Relaxed surfaces of In2Hf9Bi3Cs (P-3m1)

Miller indices refer to the conventional cell with roughly a = 6.2 Å, c = 22.9 Å. A slab's termination, or an adsorbate's site, needn't be the most stable one. Unless it was free, the lattice is the bulk crystal's, which may come from another functional.

A (10-11) slab (12 Bi, 4 Cs, 36 Hf and 8 In atoms), relaxed in r2SCAN+rVV10 with the first 36 atoms held:
60
Lattice="6.2235 0 0 3.1118 23.693 0 0 0 31.5632" pbc="T T F"
Cs 6.224 10.851 12.575
Hf 4.664 22.677 12.572
Hf 7.783 22.677 12.572
Bi 6.224 14.546 13.438
Hf 3.112 14.658 13.451
Cs 3.112 7.938 13.74
Hf 4.664 19.804 13.742
Hf 7.783 19.804 13.742
Hf 3.112 1.221 14.026
In 6.224 1.287 14.031
Bi 3.112 11.83 14.649
Hf 4.658 16.951 14.928
Hf 7.789 16.951 14.928
Bi 6.224 6.138 15.164
Hf 3.112 22.066 15.191
In 6.224 22.06 15.194
Hf 1.545 3.522 15.469
Hf 4.679 3.522 15.469
Hf 4.679 14.04 16.094
Hf 7.768 14.04 16.094
Bi 6.224 11.425 16.399
In 3.112 19.196 16.37
Hf 6.224 19.19 16.372
Hf 1.565 0.612 16.635
Hf 4.658 0.612 16.635
Bi 3.112 5.733 16.914
Hf 3.112 16.342 17.537
In 6.224 16.276 17.532
Cs 3.112 9.625 17.824
Hf 4.671 21.451 17.821
Hf 7.776 21.451 17.821
Hf 3.112 2.905 18.112
Bi 6.224 3.016 18.125
Cs 6.224 6.711 18.988
Hf 4.671 18.578 18.991
Hf 7.776 18.578 18.991
Bi 3.112 16.15 8.061
Hf 6.224 15.955 8.409
Bi 6.224 13.183 9.302
Hf 4.675 18.196 9.79
Hf 7.772 18.196 9.79
Hf 4.634 15.334 10.871
Hf 7.813 15.334 10.871
Bi 3.112 12.721 11.026
In 6.224 20.496 11.04
Hf 3.112 20.427 11.21
In 3.112 17.541 12.315
Hf 6.224 17.556 12.285
In 3.112 0.021 19.248
Hf 6.224 0.007 19.278
Hf 6.224 20.828 20.353
Bi 3.112 4.842 20.538
In 3.112 20.759 20.523
Hf 1.59 2.228 20.692
Hf 4.634 2.228 20.692
Hf 4.66 23.059 21.774
Hf 7.787 23.059 21.774
Bi 6.224 4.379 22.261
Hf 6.224 1.607 23.154
Bi 3.112 1.413 23.502
